Relaxed structures: Pm-3m LaMg(110) on R-3m PtTe(0001)

6 cells of LaMg(110) on 10 of PtTe(0001), with [1-11] along [10-10]; the film is strained by +2.0% and −0.1% in the plane and −0.6% along its normal. The learned potential PET-MAD placed the film on the substrate, for up to three pairs of terminations. DFT then relaxed up to 6 Å on each side of the interface, with the rest of the substrate held and the rest of the film rigid, and the same atoms of each slab alone.

The interface (30 La, 30 Mg, 40 Pt and 40 Te atoms), relaxed in r2SCAN+rVV10:
140
Lattice="0 6.8589 0 -19.7999 0 0 0 0 38.4" pbc="T T F"
Te -17.826 3.427 7.115
Te -13.866 3.427 7.115
Te -9.905 3.427 7.115
Te -5.946 3.427 7.115
Te -1.986 3.427 7.115
Te -15.846 6.856 7.115
Te -11.885 6.856 7.115
Te -7.926 6.856 7.115
Te -3.966 6.856 7.115
Te -0.006 6.856 7.115
Pt -15.845 2.284 8.35
Pt -11.885 2.284 8.35
Pt -7.925 2.284 8.35
Pt -3.965 2.284 8.35
Pt -0.005 2.284 8.35
Pt -17.825 5.713 8.35
Pt -13.865 5.713 8.35
Pt -9.905 5.713 8.35
Pt -5.945 5.713 8.35
Pt -1.985 5.713 8.35
Pt -17.824 1.142 9.837
Pt -13.864 1.142 9.837
Pt -9.904 1.142 9.837
Pt -5.944 1.142 9.837
Pt -1.984 1.142 9.837
Pt -15.844 4.571 9.837
Pt -11.884 4.571 9.837
Pt -7.924 4.571 9.837
Pt -3.964 4.571 9.837
Pt -0.004 4.571 9.837
Te -15.843 0 11.09
Te -11.884 0 11.09
Te -7.924 0 11.09
Te -3.964 0 11.09
Te -0.004 0 11.09
Te -17.823 3.43 11.09
Te -13.864 3.43 11.09
Te -9.903 3.43 11.09
Te -5.944 3.43 11.09
Te -1.984 3.43 11.09
Te -7.936 2.271 13.693
Te -9.968 5.677 13.721
Te -3.858 2.343 13.816
Te -5.898 5.79 13.825
Te -19.761 2.197 13.932
Te -15.873 2.187 13.923
Te -11.939 2.257 13.854
Te -17.801 5.619 13.926
Te -13.933 5.649 13.858
Te -1.896 5.681 13.868
Pt -7.918 4.576 14.915
Pt -9.921 1.12 14.982
Pt -5.899 1.255 14.983
Pt -13.861 1.055 15.14
Pt -1.973 1.095 15.138
Pt -11.905 4.561 15.072
Pt -3.949 4.626 15.076
Pt -17.818 1.038 15.206
Pt -19.779 4.493 15.173
Pt -15.844 4.458 15.183
Pt -7.811 0.006 16.308
Pt -9.853 3.445 16.392
Pt -6.001 3.546 16.489
Pt -4.051 0.078 16.563
Pt -13.8 3.309 16.588
Pt -2.021 3.406 16.556
Pt -11.825 6.847 16.617
Pt -17.829 3.319 16.688
Pt -15.784 6.757 16.651
Pt -0.048 6.776 16.685
Te -7.939 2.204 17.621
Te -9.674 5.746 17.615
Te -4.095 2.427 17.823
Te -2.189 5.686 17.828
Te -15.786 2.193 17.913
Te -11.668 2.351 17.908
Te -17.833 5.649 17.925
Te -13.738 5.571 17.87
Te -0.098 2.228 17.978
Te -5.98 5.779 18.087
La -13.652 1.079 19.907
La -6.827 3.464 20.141
La -4.112 0.543 20.215
La -17.576 3.288 20.174
La -10.957 4.935 20.175
La -0.344 6.16 20.188
Mg -7.685 6.806 20.232
Mg -3.454 4.117 20.257
Mg -10.191 1.636 20.365
Mg -16.779 6.699 20.436
Mg -14.33 4.507 20.512
Mg -0.935 2.516 20.644
Mg -15.503 2.016 22.915
Mg -12.382 6.587 22.93
Mg -8.909 4.13 22.956
Mg -5.766 1.925 23.052
La -12.239 3.175 23.134
Mg -19.054 4.351 23.052
La -5.624 5.369 23.119
Mg -2.311 6.542 23.087
La -9.002 0.695 23.16
La -18.813 0.91 23.185
La -2.529 3.108 23.216
La -15.673 5.443 23.216
La -13.938 0.859 25.896
La -4.038 0.859 25.896
Mg -10.638 2.002 25.896
Mg -0.738 2.002 25.896
La -17.238 3.145 25.896
La -7.338 3.145 25.896
Mg -13.938 4.288 25.896
Mg -4.038 4.288 25.896
La -10.638 5.431 25.896
La -0.738 5.431 25.896
Mg -17.238 6.575 25.896
Mg -7.338 6.575 25.896
La -18.881 0.865 28.666
La -8.981 0.865 28.666
Mg -15.578 2.008 28.694
Mg -5.678 2.008 28.694
La -12.281 3.151 28.666
La -2.381 3.151 28.666
Mg -18.878 4.295 28.694
Mg -8.978 4.295 28.694
La -15.581 5.437 28.666
La -5.681 5.437 28.666
Mg -12.278 6.581 28.694
Mg -2.378 6.581 28.694
La -13.935 0.861 31.352
La -4.035 0.861 31.352
Mg -10.633 2.007 31.357
Mg -0.733 2.007 31.357
La -17.235 3.147 31.352
La -7.335 3.147 31.352
Mg -13.933 4.293 31.357
Mg -4.033 4.293 31.357
La -10.635 5.434 31.352
La -0.735 5.434 31.352
Mg -17.233 6.58 31.357
Mg -7.333 6.58 31.357

The strained slab of Pm-3m LaMg(110) alone (30 La and 30 Mg atoms), relaxed in r2SCAN+rVV10:
60
Lattice="0 6.8589 0 -19.7999 0 0 0 0 24" pbc="T T F"
Mg -0.659 2.009 6.435
Mg -10.67 2.084 6.437
Mg -13.859 4.294 6.437
Mg -4.071 4.368 6.435
Mg -7.259 6.582 6.438
Mg -17.27 6.657 6.436
La -13.938 0.872 6.589
La -3.99 0.93 6.589
La -17.191 3.22 6.589
La -7.339 3.16 6.589
La -0.739 5.446 6.59
La -10.591 5.506 6.589
La -18.865 0.903 9.224
La -8.964 0.904 9.194
La -12.266 3.188 9.224
La -2.364 3.19 9.193
La -15.564 5.477 9.194
La -5.665 5.474 9.224
Mg -15.566 2.047 9.261
Mg -5.663 2.045 9.257
Mg -18.864 4.332 9.258
Mg -8.967 4.333 9.262
Mg -12.263 6.618 9.258
Mg -2.366 6.619 9.263
La -13.912 0.906 12.001
La -4.012 0.906 12.001
Mg -10.612 2.05 12.001
Mg -0.712 2.05 12.001
La -17.212 3.193 12.001
La -7.312 3.193 12.001
Mg -13.912 4.336 12.001
Mg -4.012 4.336 12.001
La -10.612 5.479 12.001
La -0.712 5.479 12.001
Mg -17.212 6.622 12.001
Mg -7.312 6.622 12.001
La -18.855 0.912 14.771
La -8.956 0.912 14.771
Mg -15.553 2.056 14.799
Mg -5.653 2.056 14.799
La -12.255 3.199 14.771
La -2.356 3.199 14.771
Mg -18.853 4.342 14.799
Mg -8.953 4.342 14.799
La -15.556 5.485 14.771
La -5.656 5.485 14.771
Mg -12.253 6.628 14.799
Mg -2.353 6.628 14.799
La -13.909 0.908 17.457
La -4.009 0.908 17.457
Mg -10.608 2.055 17.462
Mg -0.708 2.055 17.462
La -17.209 3.195 17.457
La -7.309 3.195 17.457
Mg -13.908 4.341 17.462
Mg -4.008 4.341 17.462
La -10.609 5.481 17.457
La -0.709 5.481 17.457
Mg -17.207 6.627 17.462
Mg -7.308 6.627 17.462
